Relaxed structures: Fm-3m K2Pt(111) on P-4m2 InGaSb2(100) [zincblende (110)]

5 cells of K2Pt(111) on 4 of InGaSb2(100), with [1-21] along [010]; the film is strained by −3.2% and −3.6% in the plane and +3.6% along its normal. The learned potential PET-MAD placed the film on the substrate, for up to three pairs of terminations. DFT then relaxed up to 6 Å on each side of the interface, with the rest of the substrate held and the rest of the film rigid, and the same atoms of each slab alone.

The interface (20 Ga, 20 In, 60 K, 30 Pt and 40 Sb atoms), relaxed in r2SCAN+rVV10:
170
Lattice="-8.8893 0 0 -4.4447 -12.7764 0 0 0 61.44" pbc="T T F"
Sb -11.119 -8.316 6.669
Sb -6.674 -8.316 6.669
Sb -6.674 -1.928 6.669
Sb -2.229 -1.928 6.669
In -8.896 -6.838 7.419
In -4.452 -6.838 7.419
In -8.896 -0.45 7.419
In -4.452 -0.45 7.419
Sb -8.886 -11.024 9.111
Sb -4.441 -11.024 9.111
Ga -11.106 -9.53 9.051
Ga -6.662 -9.53 9.051
Sb -8.886 -4.636 9.111
Sb -4.441 -4.636 9.111
Ga -6.662 -3.142 9.051
Ga -2.217 -3.142 9.051
Sb -11.112 -8.096 11.328
Sb -6.667 -8.096 11.328
In -8.889 -6.388 11.328
In -4.445 -6.388 11.328
Sb -6.667 -1.708 11.328
Sb -2.222 -1.708 11.328
In -4.445 0 11.328
In 0 0 11.328
Sb -8.889 -11.069 13.551
Sb -4.445 -11.069 13.551
Ga -11.112 -9.582 13.551
Ga -6.667 -9.582 13.551
Sb -8.889 -4.681 13.551
Sb -4.445 -4.681 13.551
Ga -6.667 -3.194 13.551
Ga -2.222 -3.194 13.551
Sb -11.112 -8.096 15.773
Sb -6.667 -8.096 15.773
In -8.889 -6.388 15.773
In -4.445 -6.388 15.773
Sb -6.667 -1.708 15.773
Sb -2.222 -1.708 15.773
In -4.445 0 15.773
In 0 0 15.773
Sb -8.889 -11.069 17.995
Sb -4.445 -11.069 17.995
Ga -11.112 -9.582 17.995
Ga -6.667 -9.582 17.995
Sb -8.889 -4.681 17.995
Sb -4.445 -4.681 17.995
Ga -6.667 -3.194 17.995
Ga -2.222 -3.194 17.995
Sb -11.112 -8.096 20.218
Sb -6.667 -8.096 20.218
In -8.889 -6.388 20.218
In -4.445 -6.388 20.218
Sb -6.667 -1.708 20.218
Sb -2.222 -1.708 20.218
In -4.445 0 20.218
In 0 0 20.218
Ga -6.678 -9.639 22.387
Ga -6.708 -3.204 22.413
Ga -2.222 -3.249 22.381
Sb -8.898 -11.147 22.508
Sb -4.423 -11.091 22.503
Ga -11.078 -9.573 22.451
Sb -8.899 -4.738 22.477
Sb -4.466 -4.716 22.498
Sb -6.667 -8.083 24.571
Sb -2.144 -1.728 24.592
Sb -10.945 -8.087 24.705
In -4.355 -6.476 24.734
Sb -6.751 -1.762 24.669
In -4.451 -0.119 24.775
In -4.421 -12.659 24.893
In -8.771 -6.17 24.957
Ga -6.626 -10.152 26.18
Ga -11.207 -10.226 26.326
Ga -6.943 -3.894 26.269
Ga -2.282 -3.737 26.308
Sb -8.83 -11.267 27.124
Sb -4.539 -4.866 27.095
Sb -4.606 -11.295 27.527
Sb -9.108 -4.785 27.68
K -2.679 -1.516 28.952
K -2.629 -7.204 29.098
K -6.965 -9.017 29.355
K -10.937 -12.156 29.609
K -6.503 -4.283 29.844
Pt -5.239 -11.813 29.988
Pt -9.769 -4.246 30.089
Pt -9.804 -9.421 30.689
Pt -5.314 -6.906 30.91
Pt -5.173 -1.765 30.96
K -8.362 -1.673 31.639
K -8.112 -11.883 31.8
K -3.85 -9.485 31.815
K -8.404 -6.83 31.791
K -3.645 -4.387 31.828
K -9.757 -9.443 33.956
K -5.315 -6.889 34.026
K -5.297 -1.771 34.03
K -5.292 -11.986 34.053
K -9.72 -4.308 34.063
Pt -8.259 -11.991 35.142
Pt -3.814 -9.435 35.142
Pt -8.259 -6.88 35.142
Pt -3.814 -4.325 35.142
Pt -8.259 -1.769 35.142
K -11.216 -11.991 36.309
K -6.772 -9.436 36.309
K -11.216 -6.881 36.309
K -6.772 -4.325 36.309
K -2.327 -1.77 36.309
K -8.259 -11.992 38.468
K -3.815 -9.437 38.468
K -8.259 -6.882 38.468
K -3.815 -4.326 38.468
K -8.259 -1.771 38.468
Pt -11.222 -11.991 39.624
Pt -6.777 -9.435 39.624
Pt -11.222 -6.88 39.624
Pt -6.777 -4.325 39.624
Pt -2.333 -1.769 39.624
K -5.29 -11.991 40.792
K -9.735 -9.436 40.792
K -5.29 -6.881 40.792
K -9.735 -4.325 40.792
K -5.29 -1.77 40.792
K -11.222 -11.992 42.951
K -6.778 -9.437 42.951
K -11.222 -6.882 42.951
K -6.778 -4.326 42.951
K -2.333 -1.771 42.951
Pt -5.296 -11.991 44.107
Pt -9.741 -9.435 44.107
Pt -5.296 -6.88 44.107
Pt -9.741 -4.325 44.107
Pt -5.296 -1.769 44.107
K -8.253 -11.991 45.275
K -3.809 -9.436 45.275
K -8.253 -6.881 45.275
K -3.809 -4.325 45.275
K -8.253 -1.77 45.275
K -5.296 -11.992 47.434
K -9.741 -9.437 47.434
K -5.296 -6.882 47.434
K -9.741 -4.326 47.434
K -5.296 -1.771 47.434
Pt -8.259 -11.991 48.59
Pt -3.814 -9.435 48.59
Pt -8.259 -6.88 48.59
Pt -3.814 -4.325 48.59
Pt -8.259 -1.769 48.59
K -11.215 -11.99 49.758
K -6.77 -9.434 49.758
K -11.215 -6.879 49.758
K -6.77 -4.324 49.758
K -2.325 -1.768 49.758
K -8.249 -11.983 51.895
K -3.804 -9.428 51.895
K -8.249 -6.873 51.895
K -3.804 -4.317 51.895
K -8.249 -1.762 51.895
Pt -11.212 -11.982 53.049
Pt -6.768 -9.427 53.049
Pt -11.212 -6.872 53.049
Pt -6.768 -4.316 53.049
Pt -2.323 -1.761 53.049
K -5.279 -11.983 54.334
K -9.724 -9.428 54.334
K -5.279 -6.873 54.334
K -9.724 -4.318 54.334
K -5.279 -1.762 54.334

The strained slab of Fm-3m K2Pt(111) alone (60 K and 30 Pt atoms), relaxed in r2SCAN+rVV10:
90
Lattice="-8.8893 0 0 -4.4447 -12.7764 0 0 0 38.4" pbc="T T F"
K -11.267 -12.169 6.81
K -6.823 -9.613 6.81
K -11.269 -7.059 6.81
K -6.822 -4.503 6.812
K -2.379 -1.948 6.81
Pt -5.341 -12.169 7.982
Pt -9.785 -9.614 7.983
Pt -5.341 -7.058 7.984
Pt -9.786 -4.503 7.982
Pt -5.341 -1.947 7.984
K -8.301 -12.168 9.192
K -3.857 -9.614 9.191
K -8.303 -7.057 9.19
K -3.856 -4.503 9.192
K -8.302 -1.948 9.19
K -5.344 -12.173 11.296
K -9.788 -9.617 11.295
K -5.344 -7.063 11.296
K -9.788 -4.507 11.295
K -5.345 -1.951 11.296
Pt -8.305 -12.173 12.472
Pt -3.861 -9.617 12.472
Pt -8.305 -7.062 12.472
Pt -3.861 -4.507 12.472
Pt -8.305 -1.952 12.472
K -11.263 -12.174 13.639
K -6.818 -9.618 13.639
K -11.263 -7.063 13.639
K -6.818 -4.508 13.639
K -2.373 -1.952 13.639
K -8.306 -12.174 15.799
K -3.861 -9.619 15.799
K -8.306 -7.064 15.799
K -3.861 -4.509 15.799
K -8.306 -1.953 15.799
Pt -11.268 -12.173 16.954
Pt -6.824 -9.617 16.954
Pt -11.268 -7.062 16.954
Pt -6.824 -4.507 16.954
Pt -2.379 -1.952 16.954
K -5.337 -12.174 18.122
K -9.781 -9.618 18.122
K -5.337 -7.063 18.122
K -9.781 -4.508 18.122
K -5.336 -1.952 18.122
K -11.269 -12.174 20.282
K -6.824 -9.619 20.282
K -11.269 -7.064 20.282
K -6.824 -4.509 20.282
K -2.379 -1.953 20.282
Pt -5.342 -12.173 21.437
Pt -9.787 -9.617 21.437
Pt -5.342 -7.062 21.437
Pt -9.787 -4.507 21.437
Pt -5.342 -1.952 21.437
K -8.3 -12.174 22.605
K -3.855 -9.618 22.605
K -8.3 -7.063 22.605
K -3.855 -4.508 22.605
K -8.3 -1.952 22.605
K -5.342 -12.174 24.764
K -9.787 -9.619 24.764
K -5.343 -7.064 24.764
K -9.787 -4.509 24.764
K -5.343 -1.953 24.764
Pt -8.305 -12.173 25.92
Pt -3.861 -9.617 25.92
Pt -8.305 -7.062 25.92
Pt -3.861 -4.507 25.92
Pt -8.305 -1.952 25.92
K -11.261 -12.172 27.088
K -6.816 -9.616 27.088
K -11.261 -7.061 27.088
K -6.816 -4.506 27.088
K -2.372 -1.951 27.088
K -8.295 -12.165 29.225
K -3.85 -9.61 29.225
K -8.295 -7.055 29.225
K -3.85 -4.5 29.225
K -8.295 -1.944 29.225
Pt -11.259 -12.164 30.379
Pt -6.814 -9.609 30.379
Pt -11.259 -7.054 30.379
Pt -6.814 -4.498 30.379
Pt -2.369 -1.943 30.379
K -5.325 -12.166 31.664
K -9.77 -9.61 31.664
K -5.325 -7.055 31.664
K -9.77 -4.5 31.664
K -5.325 -1.945 31.664

The interface (20 Ga, 20 In, 60 K, 30 Pt and 40 Sb atoms), relaxed in r2SCAN+rVV10:
170
Lattice="-8.8893 0 0 -4.4447 -12.7764 0 0 0 61.44" pbc="T T F"
Sb -8.892 -11.217 6.67
Sb -4.447 -11.217 6.67
Sb -8.892 -4.829 6.67
Sb -4.447 -4.829 6.67
Ga -11.115 -10.019 7.53
Ga -6.67 -10.019 7.53
Ga -6.67 -3.631 7.53
Ga -2.225 -3.631 7.53
In -8.887 -12.697 9.103
In -4.442 -12.697 9.103
In -8.887 -6.309 9.103
In -4.442 -6.309 9.103
Sb -11.112 -8.041 9.263
Sb -6.668 -8.041 9.263
Sb -6.668 -1.653 9.263
Sb -2.223 -1.653 9.263
Sb -8.889 -11.069 11.431
Sb -4.445 -11.069 11.431
Ga -11.112 -9.582 11.431
Ga -6.667 -9.582 11.431
Sb -8.889 -4.681 11.431
Sb -4.445 -4.681 11.431
Ga -6.667 -3.194 11.431
Ga -2.222 -3.194 11.431
Sb -11.112 -8.096 13.653
Sb -6.667 -8.096 13.653
In -8.889 -6.388 13.653
In -4.445 -6.388 13.653
Sb -6.667 -1.708 13.653
Sb -2.222 -1.708 13.653
In -4.445 0 13.653
In 0 0 13.653
Sb -8.889 -11.069 15.875
Sb -4.445 -11.069 15.875
Ga -11.112 -9.582 15.875
Ga -6.667 -9.582 15.875
Sb -8.889 -4.681 15.875
Sb -4.445 -4.681 15.875
Ga -6.667 -3.194 15.875
Ga -2.222 -3.194 15.875
Sb -11.112 -8.096 18.097
Sb -6.667 -8.096 18.097
In -8.889 -6.388 18.097
In -4.445 -6.388 18.097
Sb -6.667 -1.708 18.097
Sb -2.222 -1.708 18.097
In -4.445 0 18.097
In 0 0 18.097
Sb -8.889 -11.069 20.32
Sb -4.445 -11.069 20.32
Ga -11.112 -9.582 20.32
Ga -6.667 -9.582 20.32
Sb -8.889 -4.681 20.32
Sb -4.445 -4.681 20.32
Ga -6.667 -3.194 20.32
Ga -2.222 -3.194 20.32
In -8.851 -6.41 22.531
In -4.495 -6.403 22.541
In -0.031 -0.016 22.534
In -8.879 -12.751 22.592
Sb -6.674 -8.177 22.587
Sb -11.113 -8.098 22.553
Sb -2.246 -1.76 22.57
Sb -6.667 -1.705 22.564
Sb -4.477 -11.035 24.776
Ga -11.084 -9.644 24.751
Sb -8.832 -4.676 24.789
Sb -4.571 -4.658 24.788
Ga -2.25 -3.293 24.799
Sb -8.825 -11.081 24.911
Ga -6.702 -2.971 24.977
Ga -6.644 -9.358 25.081
In -8.727 -0.578 26.27
In -8.888 -6.928 26.439
In -4.688 -6.904 26.436
In -4.576 -0.578 26.608
Sb -11.216 -8.318 27.067
Sb -2.145 -1.941 27.087
Sb -6.816 -2.014 27.742
Sb -6.8 -8.199 27.826
K -9.213 -4.692 29.194
K -9.225 -10.338 29.37
K -4.64 -12.235 29.537
K -4.127 -2.511 29.823
K -4.124 -7.494 29.954
Pt -7.41 -7.466 30.214
Pt -7.333 -2.236 30.268
Pt -7.475 -12.574 30.921
Pt -11.885 -10.083 31.138
Pt -2.836 -4.955 31.147
K -6.003 -4.896 31.821
K -10.403 -12.64 32.045
K -6.064 -9.975 31.987
K -10.181 -7.558 32.039
K -1.343 -2.278 32.028
K -7.42 -12.585 34.173
K -11.875 -10.037 34.246
K -2.966 -4.928 34.231
K -7.383 -7.464 34.282
K -7.39 -2.365 34.252
Pt -10.368 -12.586 35.354
Pt -5.923 -10.031 35.354
Pt -10.368 -7.476 35.354
Pt -5.923 -4.92 35.354
Pt -1.478 -2.365 35.354
K -4.436 -12.587 36.521
K -8.88 -10.031 36.521
K -4.436 -7.476 36.521
K -8.88 -4.921 36.521
K -4.436 -2.366 36.521
K -10.368 -12.588 38.681
K -5.923 -10.033 38.681
K -10.368 -7.477 38.681
K -5.923 -4.922 38.681
K -1.479 -2.367 38.681
Pt -4.441 -12.586 39.837
Pt -8.886 -10.031 39.837
Pt -4.441 -7.476 39.837
Pt -8.886 -4.92 39.837
Pt -4.441 -2.365 39.837
K -7.399 -12.587 41.004
K -11.843 -10.031 41.004
K -7.399 -7.476 41.004
K -2.954 -4.921 41.004
K -7.399 -2.366 41.004
K -4.442 -12.588 43.164
K -8.886 -10.033 43.164
K -4.442 -7.477 43.164
K -8.886 -4.922 43.164
K -4.442 -2.367 43.164
Pt -7.404 -12.586 44.319
Pt -11.849 -10.031 44.319
Pt -7.404 -7.476 44.319
Pt -2.96 -4.92 44.319
Pt -7.404 -2.365 44.319
K -10.362 -12.587 45.487
K -5.917 -10.031 45.487
K -10.362 -7.476 45.487
K -5.917 -4.921 45.487
K -1.473 -2.366 45.487
K -7.405 -12.588 47.647
K -11.85 -10.033 47.647
K -7.405 -7.477 47.647
K -2.96 -4.922 47.647
K -7.405 -2.367 47.647
Pt -10.368 -12.586 48.802
Pt -5.923 -10.031 48.802
Pt -10.368 -7.476 48.802
Pt -5.923 -4.92 48.802
Pt -1.478 -2.365 48.802
K -4.434 -12.585 49.97
K -8.879 -10.03 49.97
K -4.434 -7.475 49.97
K -8.879 -4.919 49.97
K -4.434 -2.364 49.97
K -10.357 -12.579 52.107
K -5.913 -10.023 52.107
K -10.357 -7.468 52.107
K -5.913 -4.913 52.107
K -1.468 -2.357 52.107
Pt -4.432 -12.578 53.261
Pt -8.876 -10.022 53.261
Pt -4.432 -7.467 53.261
Pt -8.876 -4.912 53.261
Pt -4.432 -2.357 53.261
K -7.388 -12.579 54.546
K -11.832 -10.024 54.546
K -7.388 -7.468 54.546
K -2.943 -4.913 54.546
K -7.388 -2.358 54.546
